Relaxed point defects in SmBi3O6 (P21/c)

Each is one defect in a periodic cell, named by the atoms that it adds and removes. Nearby atoms may have rearranged, and its site needn't be the most stable one. Unless it was free, the lattice is the bulk crystal's, which may come from another functional.

One O vacancy (Bi24O47Sm8, charge +2), loosely relaxed in r2SCAN:
79
Lattice="-11.2879 0 0.5543 5.0089 0 10.8734 -5.644 11.1137 0.2772" pbc="T T T"
O -8.515 7.016 0.423
O -5.615 7.069 0.432
O -14.15 6.96 0.716
O -11.293 7.092 0.697
O -8.099 9.842 0.736
O -13.693 9.76 1.018
Bi -1.362 3.138 1.325
Sm -4.289 5.392 1.402
Bi -7.087 3.072 1.611
Sm -9.929 5.456 1.672
Bi -7.328 8.137 1.9
Bi -9.714 10.877 2.01
Bi -12.971 8.081 2.184
Bi -15.183 10.878 2.247
O -6.054 4.659 2.725
O -2.947 1.141 2.848
O -2.951 3.853 2.837
O -11.744 4.758 2.947
O -3.042 6.66 2.962
O -8.615 3.891 3.069
O -8.498 1.132 3.219
O -8.61 6.674 3.212
O -8.666 9.418 3.249
O -5.521 10.206 3.345
O -14.222 9.455 3.632
O -11.042 10.464 3.925
Bi -4.186 2.6 4.144
Bi -1.952 5.349 4.201
Bi -9.939 2.552 4.404
Bi -7.575 5.303 4.408
Bi -4.507 8.667 4.491
Sm -7.286 10.947 4.653
Bi -10.178 8.649 4.759
Sm -12.951 10.98 5.124
O -0.381 1.534 5.384
O -3.465 4.21 5.393
O -3.104 1.389 5.63
O -9.094 4.106 5.683
O -3.168 9.713 5.842
O -8.851 1.447 5.916
O -2.678 6.855 6.025
O -8.775 9.683 6.004
O -5.936 9.567 6.09
O -8.454 6.895 6.238
O -6.186 1.313 6.356
O -11.552 9.394 6.462
Sm 1.024 0.157 6.784
Sm -4.432 0.025 6.959
Bi -1.737 2.485 6.953
Bi -4.307 5.775 7.144
Bi -7.687 2.776 7.151
Bi -1.966 8.457 7.258
Bi -10.024 5.839 7.435
Bi -7.597 8.422 7.498
O 2.58 1.629 8.108
O -0.579 1.101 8.205
O -3.255 1.58 8.375
O -3.328 4.411 8.432
O -0.362 6.621 8.498
O -8.963 4.446 8.612
O -3.405 7.176 8.577
O -6.041 6.603 8.737
O -3.524 9.989 8.716
O -9.044 7.195 8.847
O -8.983 9.952 8.901
Bi 1.009 2.925 9.479
Bi 3.219 0.096 9.713
Bi -2.256 0.211 9.822
Bi -4.562 2.977 9.761
Sm -2.001 5.738 9.935
Bi -4.903 8.061 9.964
Sm -7.652 5.714 10.197
Bi -10.503 8.057 10.292
O 1.724 1.261 10.698
O -0.637 3.963 10.841
O 2.245 4.137 10.924
O -3.71 1.403 11.023
O -6.257 4.023 11.125
O -3.413 4.181 11.189

One Sm vacancy (Bi24O48Sm7, charge -3), loosely relaxed in r2SCAN:
79
Lattice="-11.2879 0 0.5543 5.0089 0 10.8734 -5.644 11.1137 0.2772" pbc="T T T"
O -8.496 7.012 0.47
O -5.622 7.097 0.519
O -14.167 6.996 0.746
O -11.232 7.124 0.702
O -8.01 9.799 0.823
O -13.56 9.811 0.988
Bi -1.415 3.161 1.361
Sm -4.284 5.368 1.426
Bi -7.085 3.089 1.661
Sm -9.945 5.417 1.691
Bi -9.588 10.849 1.931
Bi -7.322 8.125 1.986
Bi -12.93 8.137 2.202
Bi -15.172 10.857 2.166
O -2.968 3.828 2.844
O -6.038 4.63 2.796
O -2.868 1.038 2.89
O -11.743 4.758 2.978
O -3.004 6.615 2.982
O -8.435 1.062 3.056
O -8.63 3.869 3.055
O -8.66 6.648 3.259
O -8.62 9.416 3.375
O -5.418 10.379 3.444
O -14.25 9.401 3.515
O -11.23 10.161 3.675
Bi -4.299 2.47 4.215
Bi -2.049 5.258 4.251
Bi -4.556 8.624 4.448
Bi -7.705 5.233 4.489
Bi -10.014 2.481 4.589
Bi -10.178 8.658 4.796
Sm -7.21 10.965 4.77
Sm -13.011 10.942 5.021
O -0.501 1.849 5.228
O -3.685 4.18 5.388
O -5.918 1.497 5.643
O -9.427 4.316 5.589
O -3.078 1.388 5.699
O -3.181 9.604 5.724
O -6.17 9.127 5.844
O -8.653 1.494 5.88
O -2.87 6.78 5.988
O -8.844 9.724 6.092
O -8.383 6.856 6.294
O -11.587 9.552 6.412
Bi -1.757 2.63 6.956
Sm -4.567 0.134 7.058
Bi -4.388 5.758 7.165
Bi -2.046 8.518 7.203
Bi -7.382 2.425 7.298
Bi -9.937 5.789 7.426
Bi -7.565 8.479 7.475
O 2.525 1.727 8.263
O -6.31 0.869 8.398
O -0.639 1.454 8.381
O -3.28 1.703 8.373
O -3.293 4.453 8.422
O -8.755 4.49 8.539
O -3.42 7.166 8.57
O -0.311 6.497 8.662
O -6.025 6.669 8.811
O -2.986 9.779 8.813
O -9.048 7.242 8.876
O -8.895 10.077 8.887
Bi 0.963 2.796 9.396
Bi 3.419 0.267 9.561
Bi -4.612 2.975 9.737
Bi -2.225 0.339 9.811
Sm -2.01 5.722 9.983
Bi -4.829 8.103 9.984
Sm -7.677 5.741 10.22
Bi -10.541 8.024 10.304
O 1.612 1.234 10.706
O -0.687 4.016 10.917
O -3.837 1.373 10.971
O 2.253 4.192 10.962
O -6.28 4.05 11.142
O -3.439 4.164 11.205

One Bi vacancy (Bi23O48Sm8, charge -3), loosely relaxed in r2SCAN:
79
Lattice="-11.2879 0 0.5543 5.0089 0 10.8734 -5.644 11.1137 0.2772" pbc="T T T"
O -5.638 7.136 0.573
O -11.324 7.18 0.712
O -14.217 6.872 0.811
O -7.893 9.911 0.822
Bi -1.35 3.149 1.38
Sm -4.343 5.323 1.444
Sm -9.942 5.516 1.64
Bi -7.247 2.965 1.716
Bi -9.582 10.88 1.827
Bi -7.249 8.233 2.012
Bi -12.992 8.262 2.192
O -2.945 3.828 2.827
O -6.023 4.44 2.841
O -2.93 1.04 2.853
O -11.808 4.864 2.911
O -8.703 4.012 2.975
O -3.253 6.607 3.141
O -7.997 1.526 3.334
O -8.763 9.419 3.3
O -5.891 9.585 3.336
O -8.851 6.681 3.37
O -11.396 9.953 3.467
O -14.288 9.399 3.666
Bi -4.312 2.544 4.181
Bi -2.04 5.283 4.215
Bi -9.683 2.452 4.353
Bi -4.358 8.437 4.387
Bi -7.67 5.359 4.503
Bi -10.225 8.568 4.697
Sm -7.277 10.836 4.682
Sm -12.992 10.881 4.899
O -0.309 1.414 5.346
O -3.63 4.217 5.389
O -3.065 1.366 5.618
O -9.028 4.065 5.624
O -5.926 1.556 5.654
O -3.203 9.663 5.834
O -8.713 1.304 6.005
O -8.839 9.651 6.022
O -2.564 6.835 6.051
O -11.568 9.57 6.318
O -6.016 9.611 6.287
O -8.351 6.845 6.371
Sm 1.061 0.117 6.813
Bi -1.668 2.416 6.917
Sm -4.572 0.151 6.996
Bi -4.244 5.835 7.142
Bi -7.329 2.42 7.22
Bi -1.942 8.552 7.273
Bi -7.616 8.561 7.514
Bi -10.042 5.94 7.586
O -0.58 1.056 8.186
O 2.447 1.722 8.172
O -6.329 0.85 8.331
O -3.228 1.696 8.347
O -3.189 4.525 8.377
O -3.387 7.311 8.526
O -0.335 6.718 8.569
O -9.049 4.528 8.748
O -3.257 10.054 8.688
O -5.934 6.465 8.894
O -9.035 10.065 8.857
O -9.033 7.285 8.96
Bi 0.974 2.955 9.497
Bi 3.417 0.329 9.577
Bi -4.548 3.053 9.7
Bi -2.396 0.233 9.937
Sm -1.981 5.815 9.975
Bi -4.948 8.042 9.989
Sm -7.696 5.72 10.282
Bi -10.407 8.176 10.474
O 1.731 1.3 10.728
O -0.601 4.147 10.772
O -3.857 1.477 10.963
O 2.246 4.102 10.966
O -6.292 4.032 11.157
O -3.429 4.239 11.165
O -3.567 7.036 11.261
O -8.593 9.538 11.536

One Bi vacancy (Bi23O48Sm8, charge -2, atomic moments summing to 0.9 μB), loosely relaxed in r2SCAN:
79
Lattice="-11.2879 0 0.5543 5.0089 0 10.8734 -5.644 11.1137 0.2772" pbc="T T T"
O -11.321 7.189 0.75
O -8.049 9.905 0.723
O -14.286 6.911 0.834
O -5.85 7.006 0.947
Bi -1.33 3.146 1.404
Sm -4.335 5.32 1.521
Bi -7.269 2.9 1.708
Sm -9.917 5.519 1.656
Bi -9.592 10.987 1.792
Bi -7.356 8.245 1.97
Bi -13.003 8.231 2.256
O -2.778 1.052 2.766
O -2.899 3.836 2.842
O -8.627 4.052 2.984
O -5.888 4.255 3.01
O -11.721 4.818 2.991
O -3.175 6.585 3.19
O -8.498 6.727 3.235
O -5.999 9.418 3.25
O -8.059 1.513 3.297
O -8.831 9.452 3.269
O -11.471 9.896 3.457
O -14.368 9.411 3.638
Bi -4.345 2.57 4.157
Bi -1.999 5.246 4.285
Bi -9.672 2.505 4.372
Bi -4.381 8.376 4.385
Bi -7.481 5.299 4.479
Sm -7.308 10.826 4.633
Bi -10.256 8.588 4.707
Sm -13.033 10.863 4.881
O -0.291 1.36 5.289
O -3.637 4.182 5.403
O -3.063 1.32 5.599
O -5.94 1.577 5.627
O -8.864 4.039 5.634
O -3.187 9.617 5.809
O -8.725 1.283 5.98
O -8.834 9.66 6.019
O -2.582 6.798 6.091
O -5.946 9.473 6.115
O -11.551 9.554 6.275
O -8.266 6.844 6.395
Sm 1.066 0.053 6.753
Bi -1.666 2.308 6.876
Sm -4.602 0.152 6.976
Bi -7.363 2.43 7.189
Bi -4.268 5.839 7.177
Bi -1.942 8.535 7.297
Bi -7.528 8.54 7.43
Bi -10.063 6.045 7.649
O -0.769 0.741 8.031
O 2.37 1.733 8.133
O -6.416 0.793 8.27
O -3.273 1.698 8.346
O -3.207 4.547 8.442
O -3.408 7.328 8.544
O -0.331 6.764 8.6
O -3.28 10.046 8.656
O -9.11 4.602 8.81
O -6.004 6.594 8.856
O -8.987 7.385 8.98
O -9.266 10.087 9.013
Bi 3.38 0.359 9.515
Bi 0.973 3.042 9.53
Bi -4.533 3.103 9.723
Bi -2.38 0.281 9.867
Sm -1.956 5.849 10.01
Bi -4.964 8.111 10.005
Sm -7.699 5.771 10.323
Bi -10.207 8.436 10.431
O 1.703 1.343 10.708
O -0.568 4.19 10.804
O -3.756 1.574 11.015
O 2.256 4.119 10.98
O -6.273 4.113 11.172
O -3.412 4.274 11.189
O -3.591 7.068 11.245
O -8.541 9.495 11.514

One interstitial O atom (Bi24O49Sm8, charge -2), loosely relaxed in r2SCAN:
81
Lattice="-11.2879 0 0.5543 5.0089 0 10.8734 -5.644 11.1137 0.2772" pbc="T T T"
O -8.577 6.91 0.429
O -5.653 7.155 0.588
O -7.897 9.848 0.738
O -14.166 6.966 0.769
O -11.329 7.143 0.844
O -13.682 9.797 0.946
Bi -1.368 2.905 1.423
Sm -4.244 5.373 1.446
Bi -7.036 3.058 1.673
Sm -9.939 5.35 1.722
Bi -9.626 10.842 1.749
Bi -7.269 8.192 1.955
Bi -12.944 8.272 2.21
Bi -15.479 10.993 2.267
O -0.069 1.237 2.551
O -3.067 1.145 2.696
O -2.81 3.922 2.814
O -5.744 4.316 2.887
O -8.446 4.017 3.027
O -8.514 1.145 3.07
O -3.103 6.677 3.094
O -5.804 9.571 3.085
O -11.41 4.231 3.177
O -8.692 9.524 3.286
O -9.053 6.694 3.446
O -11.389 9.99 3.465
O -14.41 9.518 3.664
Sm -1.481 0.017 4.107
Bi -4.288 2.706 4.124
Bi -1.964 5.37 4.282
Bi -9.964 2.588 4.368
Bi -7.713 5.501 4.548
Bi -4.491 8.499 4.477
Bi -10.12 8.671 4.7
Sm -12.964 10.952 4.945
O -0.2 1.624 5.366
O -3.546 4.359 5.377
O -5.932 1.617 5.53
O -2.973 1.467 5.577
O -9.059 4.425 5.767
O -3.135 9.644 5.815
O -5.879 9.696 5.9
O -8.659 1.328 5.983
O -8.767 9.834 5.995
O -2.507 6.849 6.072
O -8.235 7.041 6.313
O -11.552 9.696 6.368
Sm 1.097 0.146 6.739
Sm -4.551 0.282 6.941
Bi -1.646 2.417 6.955
Bi -7.376 2.531 7.16
Bi -4.222 5.892 7.166
Bi -1.886 8.599 7.251
Bi -9.86 5.947 7.429
Bi -7.609 8.763 7.464
O -0.776 0.754 7.991
O 2.406 1.821 8.133
O -6.299 1.055 8.333
O -3.264 1.773 8.404
O -3.222 4.545 8.383
O -3.329 7.358 8.558
O -3.17 10.126 8.56
O -8.928 4.55 8.669
O -0.193 6.488 8.722
O -9.048 10.089 8.833
O -8.908 7.365 8.866
O -5.832 6.375 9.003
Bi 3.385 0.412 9.514
Bi 1.004 3.057 9.465
Bi -4.669 3.035 9.732
Bi -2.44 0.294 9.867
Sm -2.005 5.749 9.978
Bi -4.917 7.971 10.063
Sm -7.683 5.711 10.274
Bi -10.47 8.059 10.355
O 1.59 1.254 10.579
O -4.158 1.276 10.899
O -0.7 4.077 10.946
O 2.156 4.167 10.874
O -6.325 4.031 11.193
O -3.421 4.107 11.191

One interstitial O atom (Bi24O49Sm8, charge -1, atomic moments summing to 0.9 μB), loosely relaxed in r2SCAN:
81
Lattice="-11.2879 0 0.5543 5.0089 0 10.8734 -5.644 11.1137 0.2772" pbc="T T T"
O -8.577 6.903 0.439
O -5.657 7.152 0.582
O -7.887 9.847 0.731
O -14.174 6.968 0.769
O -11.331 7.129 0.858
O -13.685 9.808 0.945
Bi -1.386 2.896 1.424
Sm -4.245 5.371 1.448
Bi -7.028 3.031 1.662
Sm -9.934 5.339 1.72
Bi -9.61 10.847 1.744
Bi -7.26 8.192 1.954
Bi -12.944 8.277 2.21
Bi -15.471 10.981 2.266
O -0.031 1.247 2.594
O -3.039 1.153 2.684
O -2.782 3.952 2.807
O -5.746 4.283 2.889
O -8.548 1.168 3.094
O -8.466 3.942 3.057
O -3.14 6.693 3.108
O -5.799 9.593 3.067
O -11.332 4.119 3.225
O -8.69 9.527 3.284
O -9.023 6.664 3.443
O -11.395 9.984 3.445
O -14.405 9.535 3.655
Sm -1.495 0.004 4.133
Bi -4.275 2.718 4.12
Bi -1.987 5.414 4.312
Bi -9.97 2.593 4.352
Bi -4.491 8.523 4.475
Bi -7.766 5.443 4.585
Bi -10.127 8.663 4.688
Sm -12.941 10.956 4.937
O -0.157 1.714 5.328
O -3.548 4.372 5.381
O -5.912 1.622 5.511
O -2.937 1.466 5.581
O -9.223 4.337 5.694
O -3.117 9.669 5.805
O -8.664 1.375 5.932
O -5.869 9.741 5.892
O -8.761 9.806 5.982
O -2.532 6.862 6.078
O -8.296 6.975 6.321
O -11.539 9.699 6.357
Sm 1.112 0.179 6.726
Sm -4.528 0.279 6.93
Bi -1.657 2.472 6.959
Bi -7.361 2.533 7.152
Bi -4.247 5.905 7.19
Bi -1.894 8.612 7.252
Bi -9.944 5.952 7.492
Bi -7.633 8.716 7.46
O -0.744 0.82 7.958
O 2.43 1.821 8.116
O -6.276 1.072 8.309
O -3.252 1.783 8.406
O -3.251 4.542 8.398
O -3.182 10.129 8.545
O -3.329 7.36 8.567
O -8.938 4.552 8.659
O -0.188 6.475 8.733
O -9.014 10.088 8.813
O -8.941 7.37 8.865
O -5.843 6.391 9.005
Bi 3.394 0.4 9.503
Bi 1.013 3.048 9.462
Bi -4.657 3.022 9.736
Bi -2.416 0.287 9.861
Sm -2.013 5.74 9.987
Bi -4.914 7.972 10.077
Sm -7.686 5.711 10.279
Bi -10.485 8.067 10.377
O 1.628 1.256 10.575
O -4.114 1.27 10.899
O -0.7 4.063 10.945
O 2.157 4.161 10.88
O -6.337 4.045 11.224
O -3.416 4.105 11.212

One interstitial Sm atom (Bi24O48Sm9, charge +3), loosely relaxed in r2SCAN:
81
Lattice="-11.2879 0 0.5543 5.0089 0 10.8734 -5.644 11.1137 0.2772" pbc="T T T"
O -8.428 6.962 0.449
O -7.807 0.675 0.454
O -8.252 4.088 0.639
O -5.711 6.692 0.615
O -11.165 7.18 0.624
O -14.192 6.643 0.706
O -8.055 9.775 0.683
O -14.484 9.192 0.928
Bi -1.288 3.152 1.408
Sm -4.293 5.071 1.389
Sm -9.835 5.477 1.698
Bi -7.249 8.073 1.916
Bi -9.62 10.782 2.026
Bi -7.215 2.901 2.061
Bi -13.218 7.927 2.189
Bi -15.409 10.91 2.288
O -2.839 1.094 2.76
O -2.827 3.828 2.845
O -11.727 4.869 2.854
O -3.193 6.629 2.926
O -5.882 4.372 2.962
O -8.769 1.269 3.172
O -8.447 6.659 3.214
O -8.64 3.928 3.29
O -8.623 9.384 3.339
O -5.509 10.344 3.411
O -14.261 9.524 3.525
O -11.074 10.429 3.806
Bi -4.285 2.601 4.174
Bi -2.076 5.393 4.259
Bi -4.525 8.689 4.487
Bi -10.065 2.734 4.567
Bi -7.561 5.358 4.6
Sm -7.37 10.998 4.722
Bi -10.215 8.799 4.895
Sm -13.01 11.096 4.931
O -0.426 1.559 5.431
O -3.576 4.277 5.378
O -6.058 1.628 5.611
O -3.147 1.426 5.685
O -9.367 4.497 5.69
O -3.17 9.808 5.742
O -8.8 1.589 5.878
O -2.932 7.005 5.931
O -5.9 9.577 6.098
O -8.13 6.967 6.249
O -8.86 9.802 6.206
O -11.699 9.712 6.413
Sm 1.158 0.316 6.72
Bi -1.785 2.495 6.969
Sm -4.723 0.344 7.08
Bi -7.327 2.838 7.084
Bi -2.004 8.591 7.153
Bi -4.383 5.776 7.262
Bi -9.856 6.022 7.407
Bi -7.383 8.51 7.46
O 2.692 1.784 8.014
O -0.212 1.475 8.142
O -5.825 1.989 8.344
O -8.584 4.67 8.441
O -3.26 10.037 8.52
O -2.827 1.298 8.55
O -5.988 6.88 8.604
O -3.233 7.024 8.638
O -3.632 4.244 8.653
O 0.034 5.673 8.84
O -8.972 7.455 8.9
Bi 1.355 3.285 9.089
O -10.564 10.355 9.412
Bi 3.21 0.232 9.688
Bi 0.551 7.636 9.822
Bi -4.587 2.761 9.938
Sm -2.036 5.416 10.031
Bi -4.702 8.115 10.02
Bi -8.652 10.297 10.088
Sm -0.899 1.447 10.245
Sm -7.485 5.822 10.182
O 1.413 1.144 10.404
O -0.606 3.54 10.821
O 2.433 4.037 10.851
O -6.057 4.123 10.941

One interstitial Bi atom (Bi25O48Sm8, charge +5), loosely relaxed in r2SCAN:
81
Lattice="-11.2879 0 0.5543 5.0089 0 10.8734 -5.644 11.1137 0.2772" pbc="T T T"
O -5.556 7.221 0.359
O -8.512 7.113 0.468
O -14.124 7.05 0.789
O -11.286 7.054 0.751
O -7.281 9.935 0.904
O -13.432 9.795 1.212
Bi -1.402 3.042 1.356
Sm -4.233 5.506 1.385
Bi -6.943 3.473 1.6
Bi -9.076 10.821 1.588
Sm -9.996 5.381 1.73
Bi -6.683 0.281 1.788
Bi -7.134 7.97 1.886
Bi -12.943 7.942 2.373
Bi -15.508 10.578 2.392
O -6.293 5.287 2.561
O -2.856 1.072 2.786
O -3.005 3.813 2.819
O -8.394 0.771 3.012
O -11.676 4.56 3.125
O -3.014 6.55 3.078
O -8.604 3.864 3.165
O -8.553 9.354 3.267
O -8.866 6.697 3.395
O -14.493 9.157 3.596
O -11.554 10.096 3.611
O -5.453 10.302 3.59
Bi -4.274 2.495 4.139
Bi -1.984 5.159 4.238
Bi -10.063 2.599 4.506
Bi -7.762 5.307 4.531
Bi -9.974 8.379 4.523
Bi -4.693 8.507 4.623
Sm -7.391 10.946 4.731
Sm -13.088 10.787 5.216
O -0.372 1.6 5.356
O -3.628 4.119 5.423
O -6.063 1.369 5.63
O -3.118 1.385 5.598
O -9.47 4.261 5.687
O -8.815 1.384 5.885
O -3.365 9.566 5.869
O -2.756 6.85 6.043
O -8.983 9.645 5.982
O -8.81 6.884 6.193
O -6.098 9.582 6.227
Sm 1.025 0.193 6.756
Bi -1.788 2.608 6.857
O -11.928 9.546 6.92
Sm -4.624 0.156 7.022
Bi -7.367 2.515 7.136
Bi -4.386 5.727 7.159
Bi -2.121 8.416 7.306
Bi -10.119 5.663 7.427
Bi -7.82 8.449 7.459
O -0.531 1.227 8.124
O 2.522 1.605 8.071
O -3.179 1.6 8.257
O -6.091 1.318 8.448
O -3.289 4.464 8.438
O -0.725 7.306 8.428
O -3.515 7.287 8.527
O -2.947 9.989 8.474
O -8.936 4.369 8.635
O -8.968 9.937 8.786
O -6.02 6.512 8.855
O -9.225 7.085 8.93
Bi 3.749 0.326 9.382
Bi -2.04 0.254 9.493
Bi 1.162 2.906 9.455
Bi -4.414 2.947 9.835
Sm -2.036 5.885 9.929
Bi -5.056 7.996 10.055
Sm -7.697 5.666 10.236
Bi -10.422 8.264 10.293
O 2.141 1.281 10.657
O -0.615 4.233 10.789
O -3.143 1.495 10.978
O 2.255 4.148 10.966
O -6.261 3.979 11.175
O -3.392 4.37 11.24

One interstitial Bi atom (Bi25O48Sm8, charge +3), loosely relaxed in r2SCAN:
81
Lattice="-11.2879 0 0.5543 5.0089 0 10.8734 -5.644 11.1137 0.2772" pbc="T T T"
O -2.799 4.292 0.154
O -8.507 7.02 0.513
O -5.658 7.032 0.504
O -14.168 7.066 0.848
O -11.237 7.236 0.766
O -7.782 9.775 0.861
O -12.974 9.885 1.222
Bi -1.061 0.304 1.401
Bi -1.325 3.472 1.461
Sm -4.374 5.369 1.515
Bi -7.072 3.013 1.675
Sm -9.89 5.498 1.725
Bi -14.765 10.786 1.919
Bi -7.274 7.967 2.065
Bi -9.879 10.562 2.092
Bi -12.824 7.949 2.277
O -2.747 0.776 2.65
O -2.972 3.908 2.94
O -11.919 5.271 2.923
O -5.976 4.443 2.972
O -8.494 1.074 3.066
O -8.632 3.842 3.126
O -3.298 6.697 3.176
O -5.886 10.137 3.205
O -8.819 9.171 3.283
O -8.609 6.56 3.351
O -14.234 9.385 3.588
O -11.056 10.339 3.855
Bi -4.448 2.629 4.239
Bi -9.94 2.487 4.425
Bi -2.217 5.361 4.377
Bi -4.421 8.484 4.374
Bi -7.656 5.181 4.586
Bi -10.269 8.51 4.94
Sm -7.406 10.811 4.867
Sm -12.984 10.952 4.995
O -0.387 1.466 5.269
O -3.848 4.246 5.461
O -3.135 1.387 5.628
O -6.025 1.661 5.606
O -9.282 4.091 5.722
O -3.218 9.677 5.703
O -8.754 1.374 5.857
O -3.182 6.953 5.954
O -6.031 9.512 6.146
O -8.934 9.636 6.114
O -8.609 6.865 6.309
O -11.656 9.577 6.455
Sm 1.01 0.103 6.651
Bi -1.726 2.478 6.865
Sm -4.588 0.179 7.043
Bi -7.461 2.6 7.133
Bi -2.137 8.445 7.207
Bi -4.563 5.768 7.283
Bi -10.052 5.699 7.538
Bi -7.694 8.434 7.569
O -0.627 1.028 8.013
O 2.393 1.608 7.981
O -6.271 1.145 8.313
O -3.191 1.691 8.389
O -3.436 4.425 8.484
O -3.37 9.927 8.454
O -0.398 6.516 8.603
O -3.449 7.143 8.629
O -8.909 4.39 8.792
O -6.081 6.751 8.88
O -9.119 7.16 8.928
O -8.938 10.029 8.877
Bi 3.551 0.215 9.156
Bi 1.236 2.919 9.583
Bi -2.069 0.263 9.664
Bi -4.537 2.923 9.794
Sm -2.052 5.655 9.991
Bi -4.846 8.125 10.037
Sm -7.673 5.821 10.295
Bi -10.631 7.977 10.339
O 2.452 1.451 10.67
O -3.566 1.295 10.992
O -0.663 3.994 10.966
O -6.279 4.174 11.209
O -3.418 4.136 11.285

One interstitial Bi atom (Bi25O48Sm8, charge +2, atomic moments summing to 0.7 μB), loosely relaxed in r2SCAN:
81
Lattice="-11.2879 0 0.5543 5.0089 0 10.8734 -5.644 11.1137 0.2772" pbc="T T T"
O -2.803 4.314 0.149
O -8.532 7.022 0.508
O -5.679 7.069 0.542
O -14.189 7.074 0.844
O -11.259 7.246 0.787
O -7.93 9.824 0.91
O -13.041 9.886 1.167
Bi -1.038 0.309 1.412
Bi -1.319 3.463 1.445
Sm -4.37 5.389 1.513
Bi -7.06 3.008 1.667
Sm -9.89 5.505 1.735
Bi -14.794 10.814 1.912
Bi -7.332 8.046 2.096
Bi -9.965 10.6 2.077
Bi -12.809 8.02 2.283
O -2.732 0.8 2.639
O -2.955 3.908 2.932
O -5.9 4.357 2.996
O -11.867 5.214 2.987
O -8.456 1.077 3.058
O -8.609 3.865 3.108
O -3.316 6.674 3.214
O -5.95 9.989 3.158
O -8.672 6.597 3.409
O -8.84 9.265 3.4
O -14.302 9.386 3.579
O -11.344 9.879 3.663
Bi -4.434 2.65 4.189
Bi -9.931 2.492 4.402
Bi -2.179 5.35 4.371
Bi -4.42 8.445 4.374
Bi -7.671 5.206 4.61
Sm -7.426 10.786 4.844
Bi -10.253 8.444 4.937
Sm -12.973 10.893 4.981
O -0.364 1.463 5.222
O -3.803 4.227 5.474
O -3.122 1.355 5.633
O -6.01 1.587 5.584
O -9.278 4.11 5.71
O -3.211 9.664 5.703
O -8.748 1.366 5.827
O -3.117 6.954 5.981
O -6.025 9.498 6.133
O -8.929 9.604 6.143
O -8.419 6.772 6.384
O -11.628 9.595 6.452
Sm 1.009 0.098 6.626
Bi -1.724 2.463 6.832
Sm -4.568 0.166 7.056
Bi -7.429 2.562 7.097
Bi -2.134 8.458 7.237
Bi -4.542 5.796 7.285
Bi -10.003 5.737 7.541
Bi -7.636 8.454 7.584
O 2.394 1.613 7.946
O -0.656 0.981 7.964
O -6.247 1.165 8.334
O -3.182 1.734 8.394
O -3.431 4.462 8.49
O -3.443 9.922 8.477
O -0.387 6.53 8.625
O -3.435 7.173 8.633
O -8.899 4.406 8.796
O -6.069 6.762 8.887
O -9.111 7.204 8.926
O -8.921 10.064 8.91
Bi 3.547 0.206 9.151
Bi 1.269 2.944 9.56
Bi -2.071 0.309 9.675
Bi -4.547 2.957 9.783
Sm -2.055 5.683 10.013
Bi -4.841 8.165 10.061
Sm -7.671 5.861 10.31
Bi -10.63 7.997 10.367
O 2.547 1.523 10.629
O -3.614 1.311 10.981
O -0.664 4.029 10.969
O -6.277 4.21 11.207
O -3.419 4.148 11.279

O in place of one Sm atom (Bi24O49Sm7, charge +1, atomic moments summing to 1.7 μB), loosely relaxed in r2SCAN:
80
Lattice="-11.2879 0 0.5543 5.0089 0 10.8734 -5.644 11.1137 0.2772" pbc="T T T"
O -8.463 7.083 0.52
O -11.168 7.058 0.593
O -5.556 7.26 0.569
O -14.115 7.049 0.707
O -7.73 9.905 0.902
O -13.691 9.925 1.029
Sm -4.197 5.525 1.437
Bi -1.38 3.077 1.452
Bi -6.912 3.29 1.625
Sm -9.896 5.453 1.672
Bi -9.44 10.857 1.794
Bi -7.189 8.129 2.012
Bi -12.854 8.305 2.238
Bi -15.465 10.781 2.312
O -6.182 4.976 2.672
O -2.882 1.015 2.91
O -2.971 3.898 2.894
O -11.755 4.811 2.929
O -2.784 6.705 2.967
O -8.677 3.812 3.17
O -8.805 1.045 3.309
O -5.609 9.944 3.259
O -8.917 6.659 3.422
O -8.65 9.417 3.364
O -14.281 9.423 3.5
O -11.416 9.908 3.657
O -0.332 1.963 3.953
Bi -1.834 5.254 4.134
Bi -4.183 2.368 4.254
Bi -4.448 8.297 4.417
Bi -9.684 2.531 4.551
Bi -7.781 5.404 4.627
Bi -10.084 8.546 4.721
Sm -7.184 10.798 4.692
Sm -12.991 10.851 5.103
O -3.404 3.926 5.626
O -6.329 8.575 5.583
O -2.898 1.334 5.652
O -5.895 1.491 5.671
O -9.434 4.273 5.683
O -3.288 9.554 5.683
O -3.132 6.75 5.844
O -8.653 1.461 6.013
O -8.875 9.711 6.066
O -8.503 6.766 6.349
O -11.717 9.729 6.693
Bi -1.979 2.895 6.968
Sm -4.473 0.159 7.087
Bi -4.305 5.653 7.184
Bi -2.059 8.552 7.18
O -6.229 10.753 7.228
Bi -7.292 2.53 7.301
Bi -7.523 8.371 7.409
Bi -10.143 5.872 7.588
O -0.654 0.615 7.791
O -2.778 4.535 8.21
O 2.704 1.799 8.345
O -3.074 1.782 8.402
O -5.999 1.291 8.549
O -0.297 6.678 8.686
O -6.211 6.91 8.674
O -3.513 7.051 8.661
O -9.051 4.5 8.753
O -9.053 7.29 8.843
O -2.773 9.839 8.783
O -9.003 10.081 9.04
Bi 1.193 2.918 9.515
Bi 3.639 0.301 9.616
Bi -4.658 2.969 9.778
Sm -1.947 5.844 10.035
Bi -4.841 8.11 10
Bi -2.408 0.25 10.057
Sm -7.673 5.79 10.23
Bi -10.453 8.195 10.323
O 1.92 1.262 10.798
O -0.559 4.128 10.949
O -4.038 1.346 10.978
O 2.273 4.152 10.97
O -6.246 3.968 11.13
O -3.347 4.227 11.235
